Relaxed surfaces of Cu3VO4 (C2/c)

Miller indices refer to the conventional cell with roughly a = 9.7 Å, b = 4.5 Å, c = 9.7 Å, beta = 118.2°. A slab's termination, or an adsorbate's site, needn't be the most stable one. Unless it was free, the lattice is the bulk crystal's, which may come from another functional.

A (31-2) slab with CO added as an adsorbate (1 C, 18 Cu, 25 O and 6 V atoms), relaxed in r2SCAN with the first 32 atoms held:
50
Lattice="8.2554 0 0 -1.6475 8.6365 0 0 0 23.3457" pbc="T T F"
O 6.468 2.76 6.168
O 4.221 0.079 7.115
O -0.063 7.772 7.43
O 2.364 5.887 7.474
V 6.819 3.148 7.667
Cu -1.033 6.207 7.748
Cu 1.279 4.393 7.782
Cu 1.108 1.009 7.867
Cu 3.696 1.702 7.883
Cu 4.213 5.379 7.893
V 1.618 7.443 7.863
O 0.332 2.812 7.951
O 6.052 4.792 8.017
Cu 4.064 8.511 8.258
O 3.283 3.404 8.473
O 6.024 1.946 8.681
O 1.699 7.532 9.611
O 4.81 7.808 9.834
O 0.594 0.548 9.897
Cu 2.923 0.607 10.195
V 3.223 3.545 10.214
O -1.077 6.393 10.203
Cu 3.652 6.42 10.298
Cu 5.619 1.393 10.423
Cu 0.668 5.711 10.423
Cu 5.938 5.001 10.548
O 2.412 5.029 10.642
V 6.367 7.877 10.632
Cu 0.059 2.178 10.65
O 2.389 2.238 10.949
O 4.781 3.614 11.011
O -0.364 3.889 11.235
O 5.137 0.931 12.18
O 6.257 8.035 12.37
O 3.448 6.682 12.787
Cu 7.418 1.114 12.858
Cu 4.821 2.824 12.945
Cu 5.291 6.105 12.921
O 0.927 8.627 12.884
Cu 1.825 1.821 12.979
V -0.366 3.987 12.964
Cu 2.249 5.275 13.057
Cu -0.019 7.036 13.05
V 2.691 8.309 13.163
O 7.124 5.545 13.33
O 1.303 3.691 13.449
O 6.86 2.744 13.548
C 4.032 3.277 14.485
O 4.674 0.022 14.677
O 3.702 3.497 15.549

A (31-2) slab with CO added as an adsorbate (1 C, 18 Cu, 25 O and 6 V atoms), relaxed in r2SCAN with the first 32 atoms held:
50
Lattice="8.2554 0 0 -1.6475 8.6365 0 0 0 23.3457" pbc="T T F"
O 6.468 2.76 6.168
O 4.221 0.079 7.115
O -0.063 7.772 7.43
O 2.364 5.887 7.474
V 6.819 3.148 7.667
Cu -1.033 6.207 7.748
Cu 1.279 4.393 7.782
Cu 1.108 1.009 7.867
Cu 3.696 1.702 7.883
Cu 4.213 5.379 7.893
V 1.618 7.443 7.863
O 0.332 2.812 7.951
O 6.052 4.792 8.017
Cu 4.064 8.511 8.258
O 3.283 3.404 8.473
O 6.024 1.946 8.681
O 1.699 7.532 9.611
O 4.81 7.808 9.834
O 0.594 0.548 9.897
Cu 2.923 0.607 10.195
V 3.223 3.545 10.214
O -1.077 6.393 10.203
Cu 3.652 6.42 10.298
Cu 5.619 1.393 10.423
Cu 0.668 5.711 10.423
Cu 5.938 5.001 10.548
O 2.412 5.029 10.642
V 6.367 7.877 10.632
Cu 0.059 2.178 10.65
O 2.389 2.238 10.949
O 4.781 3.614 11.011
O -0.364 3.889 11.235
O 5.195 0.821 12.142
O 6.289 8.067 12.363
Cu 7.325 1.122 12.832
O 3.502 6.609 12.761
Cu 4.833 2.802 12.939
Cu 5.323 6.073 12.922
O 1.024 8.613 12.908
Cu 2.427 2.082 13.028
V -0.406 4.009 12.963
Cu 0.012 7.07 13.047
Cu 2.225 5.302 13.078
V 2.765 8.236 13.16
O 7.136 5.583 13.333
O 6.77 2.774 13.52
O 1.245 3.767 13.484
C 3.69 2.723 14.398
O 3.156 8.591 14.663
O 3.561 2.885 15.527

A (31-2) slab with H2O added as an adsorbate (18 Cu, 2 H, 25 O and 6 V atoms), relaxed in r2SCAN with the first 32 atoms held:
51
Lattice="8.2554 0 0 -1.6475 8.6365 0 0 0 23.3457" pbc="T T F"
O 6.468 2.76 6.168
O 4.221 0.079 7.115
O -0.063 7.772 7.43
O 2.364 5.887 7.474
V 6.819 3.148 7.667
Cu -1.033 6.207 7.748
Cu 1.279 4.393 7.782
Cu 1.108 1.009 7.867
Cu 3.696 1.702 7.883
Cu 4.213 5.379 7.893
V 1.618 7.443 7.863
O 0.332 2.812 7.951
O 6.052 4.792 8.017
Cu 4.064 8.511 8.258
O 3.283 3.404 8.473
O 6.024 1.946 8.681
O 1.699 7.532 9.611
O 4.81 7.808 9.834
O 0.594 0.548 9.897
Cu 2.923 0.607 10.195
V 3.223 3.545 10.214
O -1.077 6.393 10.203
Cu 3.652 6.42 10.298
Cu 5.619 1.393 10.423
Cu 0.668 5.711 10.423
Cu 5.938 5.001 10.548
O 2.412 5.029 10.642
V 6.367 7.877 10.632
Cu 0.059 2.178 10.65
O 2.389 2.238 10.949
O 4.781 3.614 11.011
O -0.364 3.889 11.235
O 5.14 0.695 12.075
O 6.227 8.015 12.364
Cu 7.292 1.099 12.8
Cu 1.759 1.739 12.931
Cu 4.688 3.417 12.895
O 0.926 8.577 12.867
V -0.365 3.938 12.972
Cu 5.286 6.025 12.99
O 3.448 6.618 12.972
Cu -0.037 7.006 13.047
Cu 2.373 5.111 13.142
V 2.69 8.276 13.169
O 7.144 5.507 13.355
O 6.811 2.741 13.517
O 1.311 3.593 13.485
O 4.663 0.231 14.649
O 4.206 2.842 14.677
H 4.425 1.87 14.785
H 3.269 2.946 14.889

A (31-2) slab (18 Cu, 24 O and 6 V atoms), relaxed in r2SCAN with the first 32 atoms held:
48
Lattice="8.2554 0 0 -1.6475 8.6365 0 0 0 23.3457" pbc="T T F"
O 6.468 2.76 6.168
O 4.221 0.079 7.115
O -0.063 7.772 7.43
O 2.364 5.887 7.474
V 6.819 3.148 7.667
Cu -1.033 6.207 7.748
Cu 1.279 4.393 7.782
Cu 1.108 1.009 7.867
Cu 3.696 1.702 7.883
Cu 4.213 5.379 7.893
V 1.618 7.443 7.863
O 0.332 2.812 7.951
O 6.052 4.792 8.017
Cu 4.064 8.511 8.258
O 3.283 3.404 8.473
O 6.024 1.946 8.681
O 1.699 7.532 9.611
O 4.81 7.808 9.834
O 0.594 0.548 9.897
Cu 2.923 0.607 10.195
V 3.223 3.545 10.214
O -1.077 6.393 10.203
Cu 3.652 6.42 10.298
Cu 5.619 1.393 10.423
Cu 0.668 5.711 10.423
Cu 5.938 5.001 10.548
O 2.412 5.029 10.642
V 6.367 7.877 10.632
Cu 0.059 2.178 10.65
O 2.389 2.238 10.949
O 4.781 3.614 11.011
O -0.364 3.889 11.235
O 5.213 0.849 12.165
O 6.303 8.019 12.372
Cu 5.519 2.926 12.596
O 3.54 6.634 12.823
O 1.005 8.612 12.905
Cu 7.536 1.084 12.964
Cu 1.87 1.776 12.981
V -0.28 3.98 12.983
Cu 5.381 6.042 12.95
Cu 2.367 5.222 13.096
Cu 0.06 7.03 13.071
V 2.777 8.278 13.178
O 1.4 3.653 13.415
O -1.023 5.537 13.373
O 7.015 2.71 13.73
O 4.788 0.031 14.674

A (31-2) slab (18 Cu, 24 O and 6 V atoms), relaxed in HSE06+D4 with the first 32 atoms held:
48
Lattice="8.2554 0 0 -1.6475 8.6365 0 0 0 23.3457" pbc="T T F"
O 6.468 2.76 6.168
O 4.221 0.079 7.115
O -0.063 7.772 7.43
O 2.364 5.887 7.474
V 6.819 3.148 7.667
Cu -1.033 6.207 7.748
Cu 1.279 4.393 7.782
Cu 1.108 1.009 7.867
Cu 3.696 1.702 7.883
Cu 4.213 5.379 7.893
V 1.618 7.443 7.863
O 0.332 2.812 7.951
O 6.052 4.792 8.017
Cu 4.064 8.511 8.258
O 3.283 3.404 8.473
O 6.024 1.946 8.681
O 1.699 7.532 9.611
O 4.81 7.808 9.834
O 0.594 0.548 9.897
Cu 2.923 0.607 10.195
V 3.223 3.545 10.214
O -1.077 6.393 10.203
Cu 3.652 6.42 10.298
Cu 5.619 1.393 10.423
Cu 0.668 5.711 10.423
Cu 5.938 5.001 10.548
O 2.412 5.029 10.642
V 6.367 7.877 10.632
Cu 0.059 2.178 10.65
O 2.389 2.238 10.949
O 4.781 3.614 11.011
O -0.364 3.889 11.235
O 5.205 0.8 12.156
O 6.304 8.03 12.325
Cu 5.455 2.908 12.634
O 3.541 6.649 12.926
Cu 7.493 1.058 13.002
V -0.272 3.966 12.955
O 1.078 8.587 13.042
Cu 1.982 1.767 13.089
Cu 5.382 6.048 13.054
Cu 2.432 5.179 13.16
Cu 0.083 7.026 13.152
V 2.835 8.295 13.236
O 1.375 3.649 13.41
O -0.986 5.495 13.371
O 7.035 2.737 13.702
O 4.91 0.098 14.687

A (31-2) slab with CO added as an adsorbate (1 C, 18 Cu, 25 O and 6 V atoms), relaxed in HSE06+D4 with the first 32 atoms held:
50
Lattice="8.2554 0 0 -1.6475 8.6365 0 0 0 23.3457" pbc="T T F"
O 6.468 2.76 6.168
O 4.221 0.079 7.115
O -0.063 7.772 7.43
O 2.364 5.887 7.474
V 6.819 3.148 7.667
Cu -1.033 6.207 7.748
Cu 1.279 4.393 7.782
Cu 1.108 1.009 7.867
Cu 3.696 1.702 7.883
Cu 4.213 5.379 7.893
V 1.618 7.443 7.863
O 0.332 2.812 7.951
O 6.052 4.792 8.017
Cu 4.064 8.511 8.258
O 3.283 3.404 8.473
O 6.024 1.946 8.681
O 1.699 7.532 9.611
O 4.81 7.808 9.834
O 0.594 0.548 9.897
Cu 2.923 0.607 10.195
V 3.223 3.545 10.214
O -1.077 6.393 10.203
Cu 3.652 6.42 10.298
Cu 5.619 1.393 10.423
Cu 0.668 5.711 10.423
Cu 5.938 5.001 10.548
O 2.412 5.029 10.642
V 6.367 7.877 10.632
Cu 0.059 2.178 10.65
O 2.389 2.238 10.949
O 4.781 3.614 11.011
O -0.364 3.889 11.235
O 5.115 0.902 12.176
O 6.255 8.043 12.323
Cu 7.377 1.087 12.901
Cu 4.782 2.838 12.909
V -0.357 3.975 12.943
O 3.443 6.701 12.865
Cu 5.285 6.093 13.02
O 0.985 8.594 12.995
Cu 1.894 1.797 13.064
Cu 2.309 5.23 13.109
Cu -0.009 7.025 13.131
V 2.735 8.325 13.207
O 7.151 5.503 13.339
O 1.283 3.678 13.448
O 6.894 2.763 13.547
C 4.115 3.24 14.551
O 4.769 0.076 14.685
O 3.857 3.435 15.63

A (31-2) slab with H2O added as an adsorbate (18 Cu, 2 H, 25 O and 6 V atoms), relaxed in HSE06+D4 with the first 32 atoms held:
51
Lattice="8.2554 0 0 -1.6475 8.6365 0 0 0 23.3457" pbc="T T F"
O 6.468 2.76 6.168
O 4.221 0.079 7.115
O -0.063 7.772 7.43
O 2.364 5.887 7.474
V 6.819 3.148 7.667
Cu -1.033 6.207 7.748
Cu 1.279 4.393 7.782
Cu 1.108 1.009 7.867
Cu 3.696 1.702 7.883
Cu 4.213 5.379 7.893
V 1.618 7.443 7.863
O 0.332 2.812 7.951
O 6.052 4.792 8.017
Cu 4.064 8.511 8.258
O 3.283 3.404 8.473
O 6.024 1.946 8.681
O 1.699 7.532 9.611
O 4.81 7.808 9.834
O 0.594 0.548 9.897
Cu 2.923 0.607 10.195
V 3.223 3.545 10.214
O -1.077 6.393 10.203
Cu 3.652 6.42 10.298
Cu 5.619 1.393 10.423
Cu 0.668 5.711 10.423
Cu 5.938 5.001 10.548
O 2.412 5.029 10.642
V 6.367 7.877 10.632
Cu 0.059 2.178 10.65
O 2.389 2.238 10.949
O 4.781 3.614 11.011
O -0.364 3.889 11.235
O 5.105 0.673 12.072
O 6.24 8.028 12.321
Cu 7.292 1.073 12.86
Cu 4.674 3.317 12.884
V -0.36 3.941 12.948
Cu 1.86 1.739 13.017
O 3.444 6.642 13.037
O 0.988 8.555 12.999
Cu 5.286 6.045 13.088
Cu -0.013 6.994 13.132
Cu 2.359 5.134 13.186
V 2.738 8.293 13.216
O 7.162 5.475 13.36
O 6.868 2.752 13.523
O 1.284 3.611 13.475
O 4.782 0.262 14.657
O 4.252 2.839 14.712
H 4.485 1.878 14.841
H 3.336 2.95 14.979
